Relaxed point defects in BiTaO4 (Pnna)

Each is one defect in a periodic cell, named by the atoms that it adds and removes. Nearby atoms may have rearranged, and its site needn't be the most stable one. Unless it was free, the lattice is the bulk crystal's, which may come from another functional.

Hf in place of one Ta atom (Bi32HfO128Ta31, atomic moments summing to 0.9 μB), relaxed in r2SCAN:
192
Lattice="11.3192 0 9.9692 -11.3192 0 9.9692 0 -11.8009 9.9692" pbc="T T T"
O 2.365 -1.148 4.535
O -3.295 -1.156 4.558
O -2.009 -3.601 4.951
O 0.822 -3.593 5.014
O -0.465 -1.156 5.421
Bi 1.426 -0.008 6.091
Ta -0.757 -2.95 6.228
Bi 1.427 -5.889 6.367
O -0.465 -4.742 7.039
O -4.84 -2.298 7.447
O 0.82 -2.303 7.447
O -2.01 -2.299 7.507
O 3.649 -2.304 7.511
O 0.458 -7.061 7.884
O 2.365 -4.75 7.924
O -3.296 -4.743 7.902
Bi -1.408 -5.903 8.583
Ta 0.76 -8.847 8.717
Ta -3.587 -2.952 8.719
Ta 2.073 -2.958 8.724
Bi -7.077 -0.014 8.843
Bi -1.416 -0.001 8.856
Bi 4.248 -0.004 8.857
Bi 9.909 0.001 8.855
O 0.473 -10.644 9.528
O -8.962 -1.18 9.523
O -3.299 -1.157 9.535
O 2.364 -1.156 9.533
O 8.019 -1.159 9.539
O -0.82 -8.205 9.929
O -7.674 -3.616 9.934
O -2.012 -3.599 9.937
O 1.994 -8.165 9.974
O -4.839 -3.611 9.994
O 0.817 -3.589 10.003
O 3.644 -3.599 9.952
O 6.474 -3.604 10.007
O -6.118 -1.169 10.383
O -0.468 -1.153 10.4
O 5.193 -1.155 10.404
Bi 1.416 -0.003 11.079
Bi 7.078 -0.001 11.084
Ta -2.067 -8.851 11.214
Hf 3.595 -8.851 11.215
Ta -6.421 -2.952 11.204
Ta -0.758 -2.954 11.215
Ta 4.897 -2.947 11.222
Bi -4.239 -5.897 11.342
Bi 1.448 -5.911 11.355
Bi 7.064 -5.904 11.356
O -2.353 -7.054 12.021
O -6.125 -4.743 12.024
O -0.47 -4.732 12.039
O 5.201 -4.728 12.047
O 3.296 -6.998 12.051
O -3.644 -9.499 12.426
O -10.503 -2.308 12.426
O -4.845 -2.294 12.422
O 0.81 -2.28 12.434
O 6.479 -2.286 12.435
O 4.917 -9.596 12.541
O -0.82 -9.496 12.497
O 1.995 -9.535 12.455
O -7.675 -2.301 12.476
O -2.014 -2.29 12.486
O 3.644 -2.284 12.494
O 9.306 -2.3 12.491
O -5.186 -7.055 12.888
O 0.472 -7.057 12.897
O 6.125 -7.067 12.898
O -8.956 -4.743 12.896
O -3.3 -4.74 12.89
O 2.355 -4.72 12.908
O 8.017 -4.743 12.894
Bi -7.071 -5.895 13.571
Bi -1.41 -5.901 13.572
Bi 4.241 -5.887 13.586
Ta 0.761 -8.851 13.713
Ta 6.4 -8.871 13.692
Ta -4.896 -8.847 13.704
Ta -9.245 -2.939 13.703
Ta -3.588 -2.944 13.695
Ta 2.062 -2.939 13.709
Ta 7.731 -2.945 13.707
Bi -1.408 -11.797 13.845
Bi 4.29 -11.77 13.844
Bi -1.412 -0.001 13.837
Bi 4.249 -0.002 13.841
O -5.184 -10.64 14.52
O 0.458 -10.638 14.544
O -3.295 -1.155 14.515
O 2.361 -1.145 14.523
O 6.16 -10.65 14.569
O -6.476 -8.2 14.912
O -0.822 -8.2 14.927
O 4.85 -8.202 14.931
O -7.669 -3.595 14.917
O -2.016 -3.598 14.921
O 3.646 -3.581 14.921
O -3.643 -8.194 14.976
O 2.014 -8.198 14.992
O 7.668 -8.205 14.995
O -4.842 -3.584 14.973
O 0.813 -3.594 14.987
O 6.479 -3.597 14.983
O -2.358 -10.644 15.385
O 3.307 -10.637 15.381
O -0.47 -1.154 15.388
O -6.115 -1.149 15.413
O 5.19 -1.15 15.395
Bi -4.24 -11.789 16.074
Bi -4.219 -0.02 16.093
Ta -2.079 -8.851 16.211
Ta 3.594 -8.85 16.203
Ta -7.726 -8.849 16.194
Ta 9.24 -8.849 16.186
Ta -6.418 -2.949 16.198
Ta -0.764 -2.949 16.198
Ta 4.903 -2.949 16.197
Bi -4.22 -5.878 16.304
Bi 1.414 -5.905 16.328
Bi 7.079 -5.909 16.322
O -8.011 -7.06 17.014
O 3.301 -7.057 17.012
O 8.962 -7.054 17.008
O -2.349 -7.048 17.007
O -6.115 -4.747 16.986
O -0.47 -4.743 17.01
O 5.192 -4.747 17.003
O -9.303 -9.499 17.404
O -3.651 -9.492 17.399
O 2.019 -9.505 17.413
O 7.677 -9.504 17.419
O -4.843 -2.314 17.426
O 0.812 -2.302 17.413
O -6.469 -9.497 17.463
O -0.817 -9.495 17.484
O 4.844 -9.501 17.481
O 10.498 -9.499 17.467
O -2.017 -2.3 17.477
O 3.646 -2.319 17.477
O -5.159 -7.05 17.827
O 0.475 -7.06 17.874
O 6.135 -7.06 17.874
O 2.36 -4.755 17.875
O -3.295 -4.744 17.882
Bi -7.031 -5.927 18.553
Bi -1.412 -5.898 18.559
Bi 4.249 -5.898 18.555
Ta 0.766 -8.852 18.69
Ta 6.424 -8.851 18.692
Ta -4.92 -8.827 18.705
Ta -3.589 -2.954 18.701
Ta 2.062 -2.959 18.687
O -5.191 -10.634 19.495
O 0.475 -10.646 19.5
O 6.134 -10.645 19.505
O -0.798 -8.198 19.91
O 4.848 -8.199 19.906
O -6.403 -8.109 19.856
O -2.014 -3.609 19.911
O -3.612 -8.208 19.952
O 2.02 -8.202 19.964
O 7.675 -8.2 19.969
O 0.812 -3.617 19.965
O -8.024 -10.701 20.345
O -2.353 -10.644 20.373
O 3.304 -10.642 20.368
O 8.965 -10.646 20.374
O -0.471 -1.166 20.359
Bi -9.871 -11.786 21.041
Bi -4.254 -11.794 21.039
Ta -2.06 -8.85 21.183
Ta 3.595 -8.85 21.183
Ta -0.758 -2.945 21.18
Bi 1.417 -5.894 21.317
O -2.352 -7.054 21.99
O 3.305 -7.056 21.995
O -0.468 -4.744 21.998
O -3.613 -9.49 22.411
O 2.021 -9.496 22.399
O -0.798 -9.503 22.453
O 4.848 -9.502 22.457
O 0.473 -7.054 22.863
Bi -1.417 -5.899 23.54
Ta 0.765 -8.847 23.676
O 0.476 -10.64 24.488
O -0.817 -8.205 24.879
O 2.018 -8.192 24.951
O -2.349 -10.649 25.355
O 3.3 -10.641 25.352
Bi 1.414 -11.793 26.036

Sb in place of one Ta atom (Bi16O64SbTa15), loosely relaxed in r2SCAN:
96
Lattice="11.3192 0 0 5.6596 0 -9.9692 0 11.8009 0" pbc="T T T"
O 7.704 3.587 -9.933
O 13.347 3.602 -9.941
O 6.483 8.206 -9.931
O 12.14 8.2 -9.934
O 8.967 1.145 -9.516
O 14.62 1.155 -9.535
O 10.853 10.642 -9.54
O 16.502 10.644 -9.536
Bi 7.072 11.791 -8.851
Bi 12.727 0.008 -8.847
Ta 14.914 2.949 -8.722
Sb 9.199 2.951 -8.721
Ta 10.56 8.85 -8.726
Ta 16.216 8.85 -8.727
Bi 7.072 5.914 -8.596
Bi 12.732 5.893 -8.601
O 14.624 4.745 -7.917
O 8.967 4.758 -7.934
O 5.187 7.058 -7.908
O 10.857 7.06 -7.905
O 4.864 2.294 -7.46
O 7.706 2.305 -7.513
O 13.348 2.301 -7.507
O 6.477 9.499 -7.507
O 12.137 9.507 -7.507
O 10.504 2.24 -7.449
O 9.307 9.495 -7.445
O 14.968 9.496 -7.442
O 6.131 4.744 -7.05
O 11.779 4.73 -7.065
O 8.02 7.047 -7.041
O 13.671 7.048 -7.042
Bi 4.235 5.904 -6.367
Bi 9.908 5.893 -6.367
Ta 12.063 2.941 -6.253
Ta 6.413 2.962 -6.224
Ta 13.386 8.846 -6.236
Ta 7.734 8.854 -6.232
Bi 9.903 0.024 -6.116
Bi 4.245 11.796 -6.101
O 11.788 1.148 -5.43
O 6.144 1.155 -5.437
O 8.011 10.644 -5.417
O 13.681 10.64 -5.42
O 4.848 3.589 -5.028
O 7.673 3.603 -4.957
O 10.495 3.598 -5.013
O 13.318 3.591 -4.962
O 3.648 8.194 -5.018
O 9.308 8.195 -5.015
O 6.482 8.2 -4.95
O 12.139 8.202 -4.949
O 3.3 1.152 -4.557
O 5.186 10.645 -4.55
O 10.845 10.646 -4.553
O 8.961 1.158 -4.544
Bi 7.071 0.002 -3.872
Bi 12.727 11.789 -3.877
Ta 3.581 2.946 -3.745
Ta 9.242 2.952 -3.732
Ta 4.899 8.844 -3.74
Ta 10.558 8.855 -3.742
Bi 7.068 5.911 -3.598
Bi 12.735 5.901 -3.602
O 3.304 4.743 -2.939
O 8.963 4.751 -2.928
O 5.188 7.056 -2.923
O 10.849 7.057 -2.925
O 2.013 2.3 -2.524
O 4.836 2.302 -2.47
O 7.66 2.317 -2.518
O 10.51 2.305 -2.457
O 3.651 9.499 -2.457
O 6.476 9.505 -2.522
O 9.309 9.5 -2.456
O 12.137 9.506 -2.52
O 2.349 7.057 -2.055
O 8.017 7.059 -2.054
O 11.804 4.743 -2.043
O 6.127 4.752 -2.048
Bi 4.24 5.876 -1.367
Bi 9.903 5.903 -1.379
Ta 0.753 2.939 -1.253
Ta 6.403 2.961 -1.224
Ta 2.074 8.851 -1.25
Ta 7.727 8.856 -1.246
Bi 4.251 0.004 -1.113
Bi 9.896 11.797 -1.115
O 0.473 1.153 -0.432
O 6.122 1.167 -0.421
O 2.364 10.655 -0.433
O 8.015 10.65 -0.43
O 10.519 3.6 -0.027
O 4.842 3.651 -0.03
O 3.645 8.199 -0.027
O 9.306 8.199 -0.031

Sb in place of one Ta atom (Bi16O64SbTa15, charge +2), loosely relaxed in r2SCAN:
96
Lattice="11.3192 0 0 5.6596 0 -9.9692 0 11.8009 0" pbc="T T T"
O 12.137 8.195 -9.955
O 13.293 3.629 -9.927
O 6.492 8.213 -9.931
O 14.611 1.141 -9.529
O 9.019 1.184 -9.517
O 16.513 10.631 -9.537
O 10.87 10.651 -9.526
O 7.392 3.374 -9.377
Bi 7.075 11.753 -8.864
Bi 12.727 0.015 -8.827
Sb 9.374 2.95 -8.723
Ta 14.788 2.95 -8.725
Ta 10.579 8.85 -8.727
Ta 16.196 8.849 -8.726
Bi 7.077 5.949 -8.582
Bi 12.732 5.884 -8.622
O 7.393 2.529 -8.071
O 9.02 4.718 -7.934
O 14.614 4.761 -7.923
O 5.198 7.072 -7.903
O 10.875 7.052 -7.92
O 13.295 2.273 -7.52
O 6.49 9.495 -7.51
O 12.134 9.514 -7.487
O 10.457 2.188 -7.353
O 4.756 2.354 -7.417
O 9.325 9.47 -7.435
O 14.963 9.519 -7.441
O 11.795 4.678 -7.092
O 13.665 7.063 -7.062
O 6.118 4.8 -7.031
O 8.052 7.025 -7.028
Bi 9.955 5.897 -6.374
Bi 4.183 5.987 -6.362
Ta 12.087 2.931 -6.179
Ta 6.148 3.055 -6.18
Ta 7.746 8.843 -6.246
Ta 13.374 8.838 -6.221
Bi 9.972 11.739 -6.108
Bi 4.196 11.791 -6.126
O 6.278 1.14 -5.66
O 11.826 1.131 -5.398
O 8.066 10.613 -5.415
O 13.69 10.626 -5.391
O 7.737 3.509 -5.132
O 10.554 3.621 -5.005
O 3.674 8.186 -5.049
O 6.506 8.187 -4.951
O 9.32 8.171 -4.983
O 4.873 3.603 -4.938
O 13.364 3.56 -4.925
O 12.149 8.173 -4.928
O 9.018 1.137 -4.571
O 5.212 10.658 -4.621
O 3.341 1.156 -4.502
O 10.883 10.614 -4.518
Bi 7.085 0.029 -3.971
Ta 9.161 2.989 -3.879
Ta 4.908 8.885 -3.767
Bi 12.726 11.71 -3.833
Ta 10.568 8.812 -3.716
Ta 3.499 2.908 -3.602
Bi 7.068 5.992 -3.643
Bi 12.747 5.872 -3.507
O 9 4.744 -2.981
O 5.226 7.087 -2.958
O 3.359 4.762 -2.911
O 10.874 7.042 -2.856
O 7.707 2.341 -2.551
O 4.896 2.282 -2.476
O 10.531 2.296 -2.539
O 3.663 9.521 -2.489
O 6.487 9.535 -2.545
O 12.162 9.52 -2.52
O 9.337 9.507 -2.422
O 2.081 2.387 -2.343
O 6.166 4.768 -2.081
O 2.401 7.086 -2.057
O 8.026 7.074 -2.083
O 11.935 4.757 -1.826
Bi 9.853 5.905 -1.356
Bi 4.31 5.957 -1.374
Ta 11.809 2.844 -1.298
Ta 6.428 2.968 -1.302
Ta 7.715 8.866 -1.264
Ta 2.086 8.859 -1.237
Bi 4.293 0.004 -1.107
Bi 9.845 11.712 -1.116
O 0.457 1.101 -0.445
O 6.136 1.22 -0.392
O 8.009 10.635 -0.411
O 2.393 10.676 -0.448
O 10.416 3.549 -0.064
O 4.797 3.71 -0.125
O 3.659 8.227 -0.035
O 9.301 8.174 -0.03

Sb in place of one Ta atom (Bi16O64SbTa15, charge -2), loosely relaxed in r2SCAN:
96
Lattice="11.3192 0 0 5.6596 0 -9.9692 0 11.8009 0" pbc="T T T"
O 9.317 8.177 -9.958
O 6.483 8.203 -9.865
O 12.138 8.182 -9.901
O 8.882 1.109 -9.725
O 16.475 10.638 -9.567
O 14.6 1.171 -9.549
O 10.848 10.655 -9.534
Bi 7.121 0.042 -8.904
Bi 12.66 0.107 -8.809
Sb 9.297 2.982 -8.763
Ta 14.921 2.955 -8.739
Ta 10.569 8.863 -8.711
Ta 16.194 8.868 -8.718
Bi 7.048 5.941 -8.613
Bi 12.684 5.857 -8.588
O 14.612 4.772 -7.958
O 8.92 4.988 -8.026
O 5.137 7.106 -7.852
O 10.884 7.104 -7.835
O 7.573 2.189 -7.51
O 4.85 2.291 -7.476
O 13.453 2.318 -7.455
O 9.281 9.51 -7.466
O 14.921 9.521 -7.458
O 6.421 9.554 -7.485
O 12.11 9.565 -7.476
O 10.898 1.741 -7.384
O 11.703 4.619 -7.124
O 6.096 4.754 -7.065
O 13.617 7.039 -7.03
O 7.951 7.11 -7.012
Bi 4.203 5.9 -6.366
Bi 9.843 5.91 -6.391
Ta 6.413 2.962 -6.263
Ta 7.718 8.924 -6.253
Ta 12.058 2.85 -6.243
Ta 13.371 8.859 -6.232
Bi 4.243 -0.001 -6.101
Bi 10.052 0.015 -6.048
O 6.09 1.18 -5.387
O 13.675 10.638 -5.396
O 8.003 10.677 -5.414
O 11.849 1.152 -5.158
O 10.449 3.533 -5.133
O 3.644 8.197 -5.058
O 4.81 3.595 -5.046
O 7.681 3.649 -5.017
O 9.302 8.246 -5.008
O 13.318 3.594 -4.928
O 12.123 8.236 -4.941
O 6.489 8.262 -4.949
O 8.95 1.168 -4.594
O 3.315 1.133 -4.542
O 5.167 10.654 -4.535
O 10.892 10.668 -4.369
Bi 7.081 0.047 -3.885
Ta 3.576 2.944 -3.771
Ta 9.235 2.951 -3.763
Ta 4.902 8.835 -3.769
Bi 7.136 5.975 -3.708
Ta 10.552 8.845 -3.711
Bi 12.826 11.749 -3.735
Bi 12.761 5.879 -3.588
O 5.2 7.014 -3.063
O 8.995 4.77 -2.992
O 3.306 4.719 -2.908
O 10.839 7.035 -2.93
O 7.66 2.307 -2.61
O 2.01 2.259 -2.528
O 4.843 2.28 -2.496
O 10.487 2.334 -2.49
O 3.631 9.409 -2.471
O 12.122 9.402 -2.459
O 6.433 9.465 -2.485
O 9.287 9.486 -2.423
O 6.201 4.752 -2.243
O 11.767 4.717 -2.106
O 8 7.056 -2.053
O 2.336 6.986 -1.988
Bi 4.347 5.85 -1.404
Bi 9.887 5.879 -1.395
Ta 0.771 2.939 -1.256
Ta 6.397 3 -1.291
Ta 2.079 8.795 -1.212
Ta 7.715 8.866 -1.222
Bi 4.266 11.762 -1.17
Bi 9.848 11.782 -1.114
O 0.428 1.149 -0.467
O 2.372 10.601 -0.473
O 6.092 1.221 -0.435
O 7.967 10.656 -0.415
O 4.948 3.862 -0.247
O 7.707 3.59 -0.025
O 10.525 3.613 -0.043
O 2.006 3.655 -0.016
O 9.294 8.184 -0.021

Sb in place of one Ta atom (Bi32O128SbTa31, charge -1, atomic moments summing to 0.9 μB), loosely relaxed in r2SCAN:
192
Lattice="11.3192 0 9.9692 -11.3192 0 9.9692 0 -11.8009 9.9692" pbc="T T T"
O 2.361 -1.152 4.538
O -3.293 -1.157 4.555
O -2.006 -3.601 4.952
O 0.825 -3.597 5.015
O -0.466 -1.156 5.421
Bi 1.428 -0.003 6.088
Ta -0.752 -2.951 6.229
Bi 1.429 -5.896 6.371
O -0.464 -4.744 7.04
O -4.836 -2.299 7.446
O 0.825 -2.302 7.446
O -2.005 -2.3 7.509
O 3.654 -2.306 7.514
O 0.462 -7.062 7.89
O -3.294 -4.743 7.905
O 2.361 -4.75 7.922
Bi -1.404 -5.906 8.584
Ta 0.756 -8.858 8.713
Ta 2.077 -2.961 8.722
Ta -3.584 -2.949 8.721
Bi -7.054 -0.018 8.83
Bi -1.414 0 8.852
Bi 4.247 -0.007 8.854
O 0.47 -10.646 9.538
O -8.955 -1.177 9.521
O 2.364 -1.155 9.532
O 8.022 -1.16 9.54
O -3.303 -1.149 9.531
O -0.822 -8.204 9.93
O -7.665 -3.615 9.93
O -2.008 -3.596 9.939
O 1.988 -8.141 9.978
O -4.833 -3.612 9.996
O 0.82 -3.587 10.005
O 3.645 -3.595 9.958
O 6.479 -3.605 10.008
O -6.112 -1.168 10.384
O -0.469 -1.15 10.403
O 5.194 -1.156 10.404
Bi 1.419 -0.001 11.078
Bi 7.078 0 11.085
Ta -2.065 -8.851 11.214
Sb 3.585 -8.852 11.213
Ta -6.417 -2.95 11.204
Ta -0.754 -2.951 11.215
Ta 4.902 -2.951 11.224
Bi -4.24 -5.899 11.343
Bi 1.442 -5.903 11.347
Bi 7.07 -5.916 11.347
O -2.355 -7.054 12.023
O -6.124 -4.743 12.026
O -0.471 -4.731 12.041
O 5.21 -4.73 12.048
O 3.294 -6.993 12.058
O -3.646 -9.5 12.425
O -10.5 -2.311 12.424
O -4.84 -2.294 12.421
O 0.819 -2.283 12.433
O 6.486 -2.285 12.433
O 4.931 -9.668 12.538
O 1.994 -9.562 12.457
O -0.82 -9.5 12.494
O -7.674 -2.307 12.473
O -2.008 -2.289 12.489
O 3.654 -2.286 12.501
O 9.311 -2.306 12.491
O -5.186 -7.054 12.891
O 0.47 -7.057 12.886
O 6.115 -7.09 12.871
O 8.015 -4.751 12.899
O -8.956 -4.747 12.898
O -3.297 -4.741 12.89
O 2.363 -4.724 12.909
Bi -7.072 -5.894 13.574
Bi -1.411 -5.903 13.573
Bi 4.265 -5.885 13.598
Ta 6.413 -8.877 13.683
Ta -4.893 -8.847 13.707
Ta 0.757 -8.842 13.716
Ta -9.243 -2.939 13.705
Ta -3.585 -2.942 13.694
Ta 2.069 -2.942 13.708
Ta 7.736 -2.949 13.705
Bi -1.402 -11.796 13.843
Bi 4.296 -11.765 13.836
Bi 4.249 0 13.842
O -5.181 -10.643 14.52
O 0.461 -10.638 14.539
O -3.292 -1.155 14.516
O 2.364 -1.147 14.526
O 6.16 -10.654 14.569
O -6.475 -8.203 14.916
O -0.823 -8.203 14.925
O 4.846 -8.201 14.916
O -7.666 -3.595 14.916
O -2.01 -3.6 14.92
O 3.651 -3.587 14.924
O -3.641 -8.193 14.975
O 2.016 -8.191 14.985
O 7.667 -8.209 14.993
O -4.836 -3.581 14.972
O 0.818 -3.594 14.987
O 6.483 -3.598 14.983
O -2.355 -10.646 15.385
O 3.308 -10.637 15.375
O -0.468 -1.154 15.389
O 5.194 -1.152 15.391
O -6.11 -1.149 15.42
Bi -4.236 -11.79 16.074
Bi -4.219 -0.023 16.094
Ta -7.718 -8.853 16.205
Ta -2.078 -8.853 16.214
Ta 3.6 -8.849 16.193
Ta 9.241 -8.849 16.183
Ta -6.415 -2.95 16.198
Ta -0.76 -2.951 16.199
Ta 4.908 -2.95 16.198
Bi -4.218 -5.876 16.302
Bi 1.419 -5.906 16.323
Bi 7.084 -5.909 16.323
O -8.008 -7.062 17.018
O 3.308 -7.053 17.004
O 8.965 -7.054 17.008
O -2.343 -7.049 17.006
O -6.108 -4.749 16.979
O -0.467 -4.745 17.01
O 5.195 -4.747 17.007
O -9.301 -9.506 17.413
O -3.651 -9.492 17.401
O 2.02 -9.501 17.407
O 7.679 -9.507 17.42
O -4.837 -2.317 17.427
O 0.819 -2.304 17.412
O -6.469 -9.504 17.474
O -0.815 -9.498 17.483
O 4.845 -9.499 17.476
O 10.497 -9.499 17.469
O -2.01 -2.301 17.48
O 3.652 -2.314 17.476
O -5.159 -7.047 17.826
O 0.48 -7.058 17.872
O 6.137 -7.059 17.874
O 2.363 -4.754 17.872
O -3.292 -4.746 17.882
Bi -7.023 -5.935 18.56
Bi -1.408 -5.905 18.559
Bi 4.25 -5.901 18.555
Ta 0.771 -8.852 18.688
Ta 6.426 -8.853 18.69
Ta -4.906 -8.823 18.714
Ta -3.585 -2.958 18.702
Ta 2.069 -2.958 18.688
Bi 9.906 -11.799 18.823
O -5.201 -10.613 19.522
O 0.48 -10.647 19.497
O 6.134 -10.648 19.502
O -0.788 -8.194 19.912
O 4.85 -8.199 19.906
O -6.393 -8.042 19.852
O -2.009 -3.614 19.911
O -3.599 -8.198 19.953
O 2.026 -8.201 19.962
O 7.672 -8.2 19.97
O 0.82 -3.615 19.966
O -8.03 -10.705 20.333
O -2.351 -10.643 20.369
O 3.308 -10.645 20.368
O 8.963 -10.647 20.372
O -0.472 -1.169 20.356
Bi -9.88 -11.798 21.048
Bi -4.251 -11.784 21.05
Ta -2.048 -8.851 21.184
Ta 3.599 -8.851 21.183
Ta -0.755 -2.95 21.181
Bi 1.419 -5.898 21.318
O -2.35 -7.057 21.995
O 3.309 -7.056 21.996
O -0.468 -4.749 21.996
O -3.598 -9.502 22.411
O 2.027 -9.499 22.401
O -0.787 -9.509 22.451
O 4.851 -9.505 22.457
O 0.479 -7.055 22.866
Bi -1.413 -5.901 23.545
Ta 0.771 -8.849 23.678
Bi -1.408 -11.798 23.807
O 0.481 -10.644 24.491
O -0.816 -8.204 24.88
O 2.019 -8.198 24.957
O -2.344 -10.651 25.358
O 3.306 -10.647 25.36
Bi 1.418 -11.795 26.042

P in place of one O atom (Bi16O63PTa16, charge -1), loosely relaxed in r2SCAN:
96
Lattice="11.3192 0 0 5.6596 0 -9.9692 0 11.8009 0" pbc="T T T"
O 9.25 8.244 -9.899
O 6.472 8.293 -9.881
O 12.111 8.257 -9.869
O 14.946 8.267 -9.935
O 8.984 1.253 -9.654
O 14.627 1.217 -9.57
O 10.813 10.703 -9.458
O 16.489 10.737 -9.441
Bi 7.143 0.011 -8.9
Bi 12.755 0.033 -8.829
Ta 9.224 3.028 -8.765
Ta 14.899 3.026 -8.749
Bi 7.107 6.016 -8.669
Ta 10.535 8.892 -8.681
Ta 16.218 8.913 -8.701
Bi 12.668 5.911 -8.592
O 9.029 4.898 -8.081
O 14.587 4.831 -7.994
O 5.185 7.136 -7.893
O 7.569 2.634 -7.802
O 10.86 7.135 -7.807
O 13.265 2.357 -7.636
O 10.434 2.389 -7.464
O 12.136 9.563 -7.46
O 4.777 2.483 -7.425
O 6.504 9.53 -7.416
O 14.986 9.523 -7.356
O 9.313 9.554 -7.341
O 6.169 4.91 -7.08
O 8.04 7.086 -7.073
O 13.668 7.086 -7.098
O 11.798 4.763 -7
Bi 9.863 5.912 -6.357
Bi 4.181 6.01 -6.398
Ta 12.066 2.929 -6.255
Ta 6.418 3.159 -6.282
Ta 7.728 8.819 -6.17
Ta 13.34 8.848 -6.195
Bi 4.199 11.726 -6.179
P 6.656 0.73 -6.018
Bi 9.758 11.727 -6.034
O 11.832 1.079 -5.548
O 13.661 10.506 -5.25
O 4.97 3.478 -4.96
O 13.408 3.52 -5.043
O 7.796 3.558 -5.047
O 9.319 7.959 -5.004
O 3.62 8.056 -5.027
O 6.446 8.086 -4.952
O 12.105 8.098 -4.957
O 8.204 10.339 -5.038
O 10.568 3.487 -4.949
O 10.877 10.55 -4.591
O 3.327 1.087 -4.513
O 5.085 10.546 -4.531
O 9.103 1.015 -4.286
Bi 12.684 0.004 -3.892
Ta 4.869 8.792 -3.764
Ta 10.505 8.808 -3.753
Ta 3.577 2.881 -3.742
Ta 9.256 2.91 -3.698
Bi 7.114 11.732 -3.7
Bi 12.719 5.942 -3.614
Bi 7.073 5.959 -3.582
O 3.301 4.705 -2.98
O 8.953 4.704 -2.895
O 5.179 6.982 -2.935
O 10.847 7.032 -2.903
O 1.973 2.296 -2.586
O 7.606 2.287 -2.583
O 3.627 9.36 -2.453
O 6.441 9.387 -2.508
O 9.277 9.417 -2.454
O 12.1 9.432 -2.535
O 4.794 2.24 -2.418
O 10.459 2.293 -2.352
O 11.727 4.715 -2.152
O 6.093 4.701 -2.141
O 2.299 6.997 -1.982
O 7.98 7.015 -1.954
Bi 4.231 5.785 -1.392
Bi 9.902 5.845 -1.363
Ta 0.785 2.995 -1.256
Ta 6.417 2.97 -1.25
Ta 2.063 8.857 -1.27
Ta 7.714 8.861 -1.204
Bi 4.307 0.034 -1.138
Bi 9.942 0.081 -1.103
O 2.367 10.685 -0.581
O 7.997 10.678 -0.456
O 0.476 1.231 -0.399
O 6.145 1.195 -0.394
O 2.125 3.787 -0.19
O 4.885 3.679 -0.084
O 7.716 3.682 -0.075
O 10.554 3.674 -0.021

P in place of one O atom (Bi16O63PTa16, charge +1), loosely relaxed in r2SCAN:
96
Lattice="11.3192 0 0 5.6596 0 -9.9692 0 11.8009 0" pbc="T T T"
O 7.692 3.538 -9.864
O 13.357 3.582 -9.932
O 10.583 3.757 -9.916
O 6.485 8.209 -9.916
O 12.121 8.199 -9.887
O 9.055 1.149 -9.674
O 10.856 10.64 -9.516
O 16.517 10.666 -9.549
O 14.676 1.171 -9.448
Bi 7.166 11.76 -8.914
Bi 12.747 0.006 -8.833
Ta 9.379 2.864 -8.79
Ta 14.958 3 -8.651
Bi 6.985 6.195 -8.675
Ta 10.53 8.849 -8.728
Ta 16.132 8.937 -8.735
Bi 12.671 5.862 -8.609
O 10.748 6.988 -7.96
O 5.107 7.111 -7.957
O 14.603 4.795 -7.946
O 7.916 1.942 -7.565
O 5.161 2.689 -7.584
O 8.722 4.411 -7.628
O 10.665 2.237 -7.529
O 6.406 9.477 -7.501
O 14.85 9.495 -7.477
O 9.27 9.561 -7.458
O 13.502 2.304 -7.414
O 12.051 9.47 -7.448
O 13.604 7.03 -7.054
O 8.054 7.135 -7.13
O 11.763 4.702 -7.028
O 6.181 5.037 -6.995
Ta 6.954 3.299 -6.674
Bi 9.839 5.876 -6.363
Bi 4.169 6.008 -6.372
Ta 12.131 2.919 -6.201
Ta 13.304 8.817 -6.196
Ta 7.708 8.927 -6.24
Bi 9.876 0.014 -6.145
Bi 4.052 11.782 -6.051
O 7.946 10.735 -5.463
O 11.813 1.119 -5.437
P 5.856 1.676 -5.225
O 13.569 10.509 -5.245
O 7.844 3.731 -5.056
O 3.661 8.121 -5.113
O 9.255 8.164 -5.051
O 13.441 3.538 -4.954
O 10.617 3.569 -4.955
O 6.501 8.18 -4.96
O 12.078 8.092 -4.935
O 5.018 2.988 -4.743
O 5.169 10.596 -4.64
O 10.764 10.594 -4.594
O 9.002 1.18 -4.53
O 3.189 1.019 -4.337
Ta 10.483 8.826 -3.756
Ta 4.891 8.863 -3.82
Bi 12.596 11.741 -3.783
Bi 7.243 0.04 -3.686
Ta 9.302 2.984 -3.71
Bi 7.082 5.947 -3.63
Bi 12.672 5.922 -3.613
Ta 3.412 2.848 -3.509
O 3.341 4.724 -2.972
O 5.175 7.018 -3.024
O 8.973 4.738 -2.892
O 10.792 7.024 -2.941
O 7.649 2.321 -2.564
O 3.586 9.411 -2.554
O 6.381 9.453 -2.483
O 9.219 9.461 -2.5
O 12.057 9.465 -2.534
O 1.917 2.268 -2.44
O 10.489 2.281 -2.412
O 4.71 2.278 -2.207
O 6.125 4.726 -2.107
O 2.323 7.039 -2.069
O 11.819 4.768 -2.013
O 7.963 7.041 -2.013
Bi 4.261 5.934 -1.444
Bi 9.867 5.926 -1.337
Ta 2.054 8.86 -1.304
Ta 6.449 2.979 -1.241
Ta 7.686 8.86 -1.234
Bi 4.363 11.767 -1.199
Bi 9.899 0.073 -1.078
Ta 0.69 3.016 -1.117
O 2.367 10.692 -0.607
O 6.195 1.168 -0.426
O 8.01 10.655 -0.423
O 0.439 1.2 -0.341
O 10.442 3.69 -0.099
O 9.297 8.219 -0.073
O 3.607 8.241 -0.045
